Relaxed structures from a DFT study of Zn on Ga's site at the As core of the 30° Shockley partial in GaAs (F-43m)

They can include metastable forms and reference structures, such as a clean host or a free molecule. Learned potentials proposed many of the starting structures, and made any amorphous part.

The defect in the dipole's cell (As288Ga287Zn, charge +1), relaxed in r2SCAN:
576
Lattice="21.4436 -19.6645 0.9696 20.3312 19.6645 -0.8532 0 0 16.0337" pbc="T T T"
As 12.492 9.407 -0.365
Ga 28.723 10.227 -0.286
As 17.186 6.126 -0.191
As 24.148 6.122 -0.155
Ga 19.505 6.935 -0.157
Ga 26.455 6.937 -0.206
As 19.483 9.392 -0.17
As 26.425 9.389 -0.212
Ga 14.824 10.212 -0.239
Ga 21.799 10.204 -0.164
As 14.854 12.676 -0.21
Ga 24.112 13.477 -0.154
Ga 24.214 3.669 -0.099
As 21.802 12.661 -0.128
Ga 17.183 13.486 -0.139
As 24.136 15.932 -0.076
Ga 22.022 0.397 0.044
As 17.252 15.945 -0.049
Ga 19.582 16.778 -0.025
As 12.942 -0.469 0.116
Ga 15.176 0.388 0.061
Ga 26.863 -2.859 0.238
Ga 12.996 -2.895 0.303
As 31.643 -3.586 0.395
Ga 10.73 -6.291 0.474
Ga 31.624 -6.07 0.494
As 10.762 -3.888 0.48
As 8.392 -7.005 0.596
Ga 6.101 -2.898 0.719
Ga 33.997 -2.811 0.858
As 6.126 -0.428 0.873
Ga 3.897 0.445 0.975
As 41.225 -0.422 1.101
Ga 38.936 0.412 1.165
As 4.22 2.887 1.204
As 34.164 -0.369 1.288
Ga 6.589 3.684 1.259
As 6.639 6.144 1.369
Ga 34.49 3.748 1.507
As 34.529 6.19 1.542
Ga 8.985 6.931 1.551
Ga 11.327 10.252 1.613
As 11.419 2.795 1.661
As 32.192 2.992 1.679
As 13.682 6.124 1.712
Ga 29.909 6.997 1.675
As 29.891 9.435 1.695
As 9.574 -0.625 1.778
Ga 13.73 3.661 1.78
As 27.621 6.134 1.79
Ga 16.007 6.938 1.797
Ga 22.986 6.934 1.849
As 15.996 9.399 1.778
As 22.957 9.389 1.837
Ga 18.319 10.209 1.831
Ga 25.268 10.201 1.801
As 25.261 12.653 1.832
As 18.424 2.854 1.902
As 25.381 2.855 1.909
Ga 20.735 3.667 1.916
Ga 27.68 3.678 1.851
As 20.674 6.122 1.856
As 18.337 12.669 1.868
Ga 20.656 13.486 1.886
As 23.219 -0.42 2.047
As 30.045 -0.41 1.954
Ga 25.52 0.402 2.009
As 20.709 15.944 1.974
Ga 23.025 16.775 1.954
As 16.28 -0.417 2.112
Ga 11.776 0.375 2.055
Ga 18.572 0.403 2.07
As 18.731 -16.788 2.211
Ga 21.044 -15.956 2.174
As 21.045 -3.684 2.19
Ga 16.407 -2.869 2.221
Ga 23.357 -2.872 2.192
As 21.111 -13.501 2.255
Ga 16.501 -12.668 2.315
Ga 23.433 -12.684 2.262
As 16.506 -10.219 2.339
As 23.454 -10.226 2.292
Ga 18.815 -9.405 2.294
Ga 25.78 -9.415 2.333
As 18.792 -6.952 2.276
As 25.771 -6.957 2.307
Ga 21.105 -6.138 2.259
As 14.12 -3.715 2.313
As 28.054 -3.679 2.284
Ga 30.374 -2.823 2.322
Ga 14.16 -6.161 2.359
Ga 28.096 -6.136 2.378
Ga 9.559 -3.007 2.412
Ga 32.17 0.652 2.384
As 30.449 -10.256 2.482
Ga 11.877 -9.438 2.47
As 11.862 -6.998 2.498
As 32.792 -6.934 2.533
Ga 7.234 -6.2 2.614
As 7.25 -3.758 2.67
Ga 35.132 -6.152 2.752
As 35.19 -3.692 2.843
Ga 7.496 0.407 2.753
Ga 37.544 -2.891 2.932
As 2.826 -0.424 2.982
Ga 0.546 0.422 3.042
As 37.79 -0.436 3.151
Ga 35.505 0.366 3.256
As 7.794 2.825 3.257
As 35.618 2.855 3.465
Ga 10.175 3.578 3.59
As 10.162 6.068 3.587
Ga 33.381 6.99 3.566
As 12.492 9.403 3.644
Ga 31.086 3.846 3.693
As 31.052 6.26 3.683
Ga 12.489 6.925 3.691
Ga 28.737 10.226 3.72
As 14.919 2.849 3.834
As 28.842 2.86 3.843
As 17.183 6.122 3.819
Ga 26.463 6.948 3.799
As 19.485 9.393 3.837
As 26.431 9.399 3.795
Ga 14.822 10.216 3.77
Ga 21.802 10.208 3.845
As 14.844 12.682 3.801
As 21.914 2.853 3.93
Ga 17.243 3.664 3.888
Ga 24.217 3.67 3.908
As 24.156 6.125 3.851
Ga 19.503 6.935 3.852
As 21.814 12.668 3.879
Ga 17.174 13.486 3.874
Ga 24.129 13.487 3.853
As 24.182 15.948 3.928
Ga 22.062 0.401 4.042
Ga 28.915 0.379 3.979
As 17.233 15.945 3.972
Ga 19.56 16.774 3.989
As 19.77 -0.418 4.063
As 26.629 -0.422 4.056
Ga 15.052 0.402 4.083
As 22.184 -16.781 4.175
Ga 17.578 -15.963 4.23
Ga 24.516 -15.951 4.182
As 17.581 -3.692 4.219
As 24.533 -3.691 4.22
Ga 19.882 -2.871 4.187
As 12.728 -0.439 4.193
As 17.643 -13.505 4.304
As 24.587 -13.496 4.271
Ga 19.954 -12.683 4.266
Ga 26.922 -12.685 4.331
As 19.97 -10.226 4.296
Ga 22.287 -9.411 4.292
As 15.332 -6.969 4.346
As 22.27 -6.955 4.273
Ga 17.635 -6.143 4.283
Ga 24.591 -6.146 4.296
Ga 12.943 -2.885 4.3
Ga 26.851 -2.867 4.254
As 13.052 -10.24 4.443
As 26.953 -10.223 4.352
Ga 15.353 -9.415 4.357
As 29.299 -6.932 4.408
As 31.66 -3.584 4.399
Ga 29.288 -9.407 4.459
Ga 10.674 -6.139 4.491
Ga 31.63 -6.068 4.499
As 10.638 -3.664 4.505
As 8.385 -6.992 4.604
Ga 6.173 -2.901 4.72
As 6.412 -0.437 4.823
Ga 34.038 -2.848 4.853
Ga 4.092 0.418 4.942
Ga 32.253 0.648 4.868
As 41.151 -0.424 5.134
Ga 38.864 0.416 5.21
As 4.251 2.875 5.202
As 34.379 -0.434 5.284
Ga 6.604 3.676 5.258
As 6.649 6.139 5.365
Ga 34.51 3.753 5.486
As 32.228 2.973 5.643
As 34.537 6.192 5.551
Ga 8.991 6.926 5.553
Ga 11.327 10.253 5.621
As 11.382 2.784 5.705
As 13.673 6.11 5.727
Ga 29.904 7.006 5.713
As 29.891 9.442 5.716
Ga 13.72 3.643 5.807
Ga 27.671 3.683 5.83
As 27.617 6.139 5.799
Ga 16.002 6.931 5.807
As 15.994 9.393 5.784
As 22.958 9.388 5.845
Ga 18.319 10.205 5.838
Ga 25.267 10.198 5.811
As 25.257 12.648 5.846
As 30.242 -0.353 5.95
As 18.435 2.856 5.911
As 25.375 2.856 5.919
Ga 20.744 3.668 5.924
As 20.677 6.123 5.863
Ga 22.989 6.934 5.854
As 18.34 12.665 5.873
Ga 20.66 13.485 5.89
Ga 23.035 16.781 5.947
Ga 18.593 0.405 6.039
Ga 25.485 0.401 6.048
As 20.718 15.944 5.971
As 16.304 -0.422 6.056
As 23.196 -0.422 6.074
As 18.716 -16.786 6.225
Ga 21.033 -15.953 6.187
As 21.044 -3.687 6.206
Ga 16.412 -2.875 6.211
Ga 23.355 -2.874 6.205
As 21.105 -13.498 6.266
Ga 16.507 -12.668 6.323
Ga 23.427 -12.676 6.273
As 23.454 -10.219 6.3
Ga 18.817 -9.405 6.306
Ga 25.782 -9.407 6.344
As 18.793 -6.953 6.291
As 25.779 -6.947 6.315
Ga 14.165 -6.162 6.349
Ga 21.104 -6.141 6.272
As 14.121 -3.712 6.286
As 28.077 -3.658 6.289
Ga 30.402 -2.787 6.32
Ga 11.63 0.381 6.262
As 16.509 -10.22 6.354
Ga 11.879 -9.442 6.446
As 11.867 -7.003 6.441
Ga 28.107 -6.12 6.384
As 30.451 -10.26 6.487
As 32.789 -6.934 6.543
Ga 7.23 -6.21 6.633
Ga 9.528 -3.007 6.629
As 7.227 -3.771 6.716
Ga 35.127 -6.151 6.772
As 35.174 -3.69 6.879
As 2.873 -0.415 6.919
Ga 37.523 -2.88 6.953
Ga 0.584 0.423 6.996
Ga 7.355 0.435 6.951
As 37.705 -0.419 7.208
As 9.521 -0.614 7.256
Ga 35.408 0.442 7.344
As 7.762 2.855 7.287
As 35.6 2.9 7.486
Ga 10.158 3.598 7.634
As 10.154 6.081 7.6
Ga 33.373 6.996 7.573
Ga 31.087 3.729 7.679
As 31.071 6.181 7.682
Ga 12.486 6.93 7.704
As 12.492 9.406 7.651
Ga 28.724 10.227 7.731
As 14.944 2.85 7.846
As 28.815 2.884 7.842
As 17.191 6.131 7.828
Ga 26.456 6.938 7.811
As 19.485 9.395 7.847
As 26.426 9.39 7.805
Ga 14.825 10.212 7.778
As 14.854 12.676 7.807
Ga 29.001 0.439 7.915
As 21.911 2.852 7.943
Ga 17.255 3.677 7.895
Ga 24.216 3.67 7.918
As 24.149 6.123 7.862
Ga 19.509 6.939 7.86
Ga 21.801 10.207 7.853
As 21.805 12.664 7.889
Ga 17.184 13.486 7.878
Ga 24.116 13.479 7.863
As 24.14 15.935 7.94
As 26.701 -0.409 8.034
As 17.252 15.945 7.968
Ga 19.582 16.777 7.992
As 12.969 -0.456 8.146
As 19.728 -0.416 8.079
Ga 15.215 0.409 8.066
Ga 22.028 0.398 8.061
As 22.194 -16.781 8.173
Ga 17.578 -15.958 8.247
Ga 24.526 -15.954 8.181
As 17.564 -3.686 8.229
As 24.544 -3.683 8.227
Ga 19.868 -2.868 8.195
As 17.642 -13.501 8.317
As 24.591 -13.498 8.27
Ga 19.954 -12.681 8.279
Ga 26.928 -12.695 8.334
As 19.974 -10.225 8.306
Ga 22.291 -9.408 8.303
As 22.276 -6.953 8.282
Ga 17.623 -6.14 8.293
Ga 24.597 -6.14 8.304
Ga 12.993 -2.916 8.306
Ga 26.864 -2.858 8.255
As 26.954 -10.229 8.357
Ga 15.341 -9.412 8.364
As 15.316 -6.962 8.355
As 29.295 -6.934 8.416
As 31.642 -3.586 8.411
As 13.03 -10.219 8.453
Ga 29.287 -9.408 8.463
Ga 10.734 -6.299 8.492
Ga 31.623 -6.069 8.51
As 10.759 -3.891 8.501
As 8.394 -7.005 8.613
Ga 6.106 -2.896 8.738
Ga 33.996 -2.811 8.875
As 6.148 -0.423 8.884
Ga 3.91 0.445 8.988
As 41.225 -0.422 9.119
Ga 38.935 0.412 9.183
As 4.224 2.888 9.22
As 34.163 -0.369 9.305
Ga 6.592 3.686 9.288
As 6.64 6.146 9.385
Ga 34.49 3.748 9.525
As 34.529 6.19 9.56
Ga 8.985 6.937 9.568
Ga 11.328 10.254 9.63
As 11.423 2.803 9.699
As 32.192 2.992 9.696
As 13.685 6.128 9.733
Ga 29.909 6.999 9.692
As 29.892 9.437 9.713
As 9.597 -0.615 9.784
Ga 13.737 3.667 9.812
As 27.622 6.135 9.807
Ga 16.01 6.942 9.817
As 15.997 9.402 9.796
Ga 18.321 10.211 9.848
Ga 25.27 10.204 9.818
As 25.264 12.656 9.849
As 18.429 2.857 9.924
As 25.382 2.856 9.927
Ga 20.739 3.669 9.934
Ga 27.68 3.679 9.868
As 20.676 6.124 9.873
Ga 22.988 6.936 9.866
As 22.959 9.391 9.854
As 18.338 12.671 9.885
Ga 20.657 13.487 9.903
As 30.044 -0.41 9.972
Ga 25.52 0.402 10.027
As 20.711 15.945 9.99
Ga 23.028 16.776 9.971
As 16.284 -0.414 10.125
As 23.219 -0.419 10.065
Ga 11.797 0.385 10.101
Ga 18.576 0.405 10.081
As 18.731 -16.788 10.229
Ga 21.044 -15.956 10.191
As 21.045 -3.684 10.209
Ga 16.407 -2.867 10.232
Ga 23.358 -2.871 10.21
As 21.111 -13.501 10.273
Ga 16.501 -12.668 10.333
Ga 23.433 -12.683 10.28
As 23.454 -10.226 10.309
Ga 18.815 -9.404 10.312
As 18.793 -6.951 10.295
As 25.771 -6.956 10.324
Ga 21.105 -6.138 10.277
As 14.118 -3.708 10.325
As 28.053 -3.679 10.302
Ga 30.373 -2.823 10.338
As 16.506 -10.219 10.358
Ga 25.78 -9.415 10.351
Ga 14.16 -6.157 10.37
Ga 28.096 -6.136 10.395
Ga 9.565 -3 10.438
Ga 32.169 0.652 10.402
As 30.448 -10.251 10.494
Ga 11.877 -9.434 10.489
As 11.862 -6.992 10.52
As 32.793 -6.932 10.549
Ga 7.237 -6.196 10.633
As 7.256 -3.753 10.688
Ga 35.133 -6.152 10.769
Ga 7.509 0.421 10.772
As 35.19 -3.691 10.859
Ga 37.544 -2.891 10.948
As 2.835 -0.423 10.995
Ga 0.553 0.422 11.055
As 37.79 -0.436 11.168
Ga 35.505 0.366 11.272
As 7.81 2.836 11.276
As 35.618 2.856 11.482
Ga 10.196 3.602 11.644
As 10.16 6.086 11.596
Ga 33.381 6.992 11.583
Ga 31.086 3.847 11.71
As 31.052 6.261 11.7
Ga 12.489 6.933 11.711
As 12.493 9.41 11.66
Ga 28.738 10.231 11.737
As 17.184 6.125 11.837
Ga 26.463 6.95 11.816
As 26.432 9.402 11.812
Ga 14.823 10.22 11.787
As 14.845 12.685 11.818
As 14.918 2.85 11.859
As 21.914 2.854 11.949
As 28.842 2.86 11.861
Ga 17.237 3.666 11.907
Ga 24.217 3.67 11.925
As 24.157 6.126 11.868
Ga 19.504 6.936 11.87
As 19.486 9.395 11.854
Ga 21.803 10.209 11.862
As 21.816 12.669 11.896
Ga 17.176 13.488 11.891
Ga 24.13 13.489 11.87
As 24.184 15.949 11.944
Ga 28.915 0.379 11.997
As 17.234 15.947 11.988
Ga 19.562 16.775 12.006
As 19.763 -0.416 12.081
As 26.629 -0.422 12.074
Ga 15.033 0.394 12.089
Ga 22.057 0.401 12.059
As 22.186 -16.781 12.191
Ga 17.578 -15.962 12.247
Ga 24.518 -15.952 12.2
As 17.576 -3.687 12.237
As 24.533 -3.69 12.238
Ga 19.877 -2.869 12.203
As 12.729 -0.414 12.222
As 17.644 -13.504 12.322
As 24.589 -13.496 12.287
Ga 19.954 -12.682 12.284
As 19.97 -10.225 12.314
Ga 22.288 -9.41 12.309
As 22.27 -6.954 12.29
Ga 17.632 -6.139 12.299
Ga 24.591 -6.145 12.314
Ga 26.851 -2.867 12.271
Ga 12.945 -2.846 12.306
Ga 26.925 -12.686 12.351
As 26.954 -10.223 12.369
Ga 15.352 -9.409 12.373
As 15.329 -6.961 12.362
As 29.3 -6.931 12.424
As 31.66 -3.583 12.416
As 13.051 -10.238 12.46
Ga 29.288 -9.406 12.475
Ga 10.673 -6.116 12.511
Ga 31.63 -6.068 12.516
As 10.64 -3.64 12.536
As 8.387 -6.987 12.622
Ga 6.176 -2.898 12.74
As 6.421 -0.436 12.841
Ga 34.038 -2.847 12.869
Ga 32.253 0.648 12.885
Ga 4.101 0.418 12.957
As 41.154 -0.423 13.147
Ga 38.866 0.416 13.225
As 4.252 2.875 13.218
As 34.379 -0.434 13.301
Ga 6.607 3.669 13.279
As 6.652 6.135 13.382
Ga 34.511 3.753 13.503
As 34.538 6.193 13.568
Ga 8.993 6.931 13.57
Ga 11.327 10.255 13.638
As 11.367 2.766 13.697
As 32.229 2.974 13.66
As 13.675 6.115 13.742
Ga 29.904 7.007 13.73
As 29.89 9.444 13.732
Ga 13.674 3.644 13.814
Ga 27.671 3.684 13.847
As 27.617 6.14 13.815
Ga 16 6.934 13.824
As 15.995 9.397 13.801
Ga 25.266 10.197 13.828
As 18.429 2.855 13.928
As 25.375 2.855 13.936
Ga 20.739 3.667 13.941
As 20.676 6.122 13.88
Ga 22.988 6.933 13.871
As 22.956 9.387 13.862
Ga 18.319 10.207 13.855
As 25.255 12.647 13.863
As 18.341 12.667 13.889
Ga 20.66 13.486 13.907
As 30.242 -0.353 13.967
As 20.718 15.945 13.988
Ga 23.036 16.782 13.964
As 16.288 -0.417 14.076
As 23.192 -0.422 14.091
Ga 18.578 0.402 14.057
Ga 25.483 0.401 14.064
As 18.717 -16.786 14.241
Ga 21.034 -15.954 14.203
As 21.04 -3.685 14.223
Ga 16.4 -2.868 14.227
Ga 23.352 -2.874 14.222
As 21.106 -13.498 14.282
Ga 16.507 -12.665 14.339
Ga 23.428 -12.676 14.289
As 23.455 -10.219 14.317
Ga 18.816 -9.403 14.323
As 18.79 -6.95 14.308
As 25.779 -6.947 14.332
Ga 21.102 -6.139 14.289
As 14.109 -3.7 14.301
As 28.077 -3.659 14.306
Ga 30.403 -2.787 14.337
Zn 11.615 0.387 14.275
As 16.508 -10.216 14.37
Ga 25.783 -9.407 14.361
Ga 14.161 -6.148 14.365
Ga 28.108 -6.122 14.401
As 30.451 -10.256 14.504
Ga 11.877 -9.436 14.462
As 11.865 -6.996 14.457
As 32.789 -6.932 14.56
Ga 7.227 -6.208 14.65
As 7.227 -3.773 14.734
Ga 9.515 -2.962 14.667
Ga 35.128 -6.15 14.789
As 35.175 -3.689 14.895
As 2.874 -0.415 14.933
Ga 37.524 -2.879 14.97
Ga 0.586 0.422 15.011
Ga 7.363 0.407 14.986
As 37.707 -0.418 15.224
As 9.532 -0.586 15.298
As 7.758 2.841 15.304
Ga 35.409 0.442 15.36
As 35.6 2.901 15.502
Ga 10.159 3.599 15.607
As 10.15 6.084 15.618
Ga 33.373 6.997 15.589
Ga 31.088 3.729 15.696
As 31.071 6.181 15.698
Ga 12.482 6.93 15.715
As 14.926 2.838 15.849
Ga 29.001 0.439 15.931
As 28.815 2.884 15.858
Ga 17.235 3.669 15.907
As 21.909 2.851 15.959
As 19.721 -0.415 16.096
As 26.7 -0.41 16.05
As 22.194 -16.782 16.19
Ga 24.526 -15.955 16.196
As 17.558 -3.683 16.245
As 24.543 -3.683 16.243
Ga 19.863 -2.868 16.212
Ga 17.578 -15.957 16.263
As 17.642 -13.5 16.333
As 24.593 -13.499 16.287
Ga 19.954 -12.681 16.294
Ga 26.93 -12.696 16.349
As 19.974 -10.224 16.322
Ga 22.291 -9.408 16.319
As 22.276 -6.952 16.298
Ga 17.619 -6.137 16.31
Ga 24.597 -6.14 16.32
As 26.955 -10.23 16.374
Ga 15.34 -9.408 16.381
As 15.312 -6.957 16.37
As 29.296 -6.935 16.434
As 13.03 -10.219 16.467
Ga 29.287 -9.41 16.482
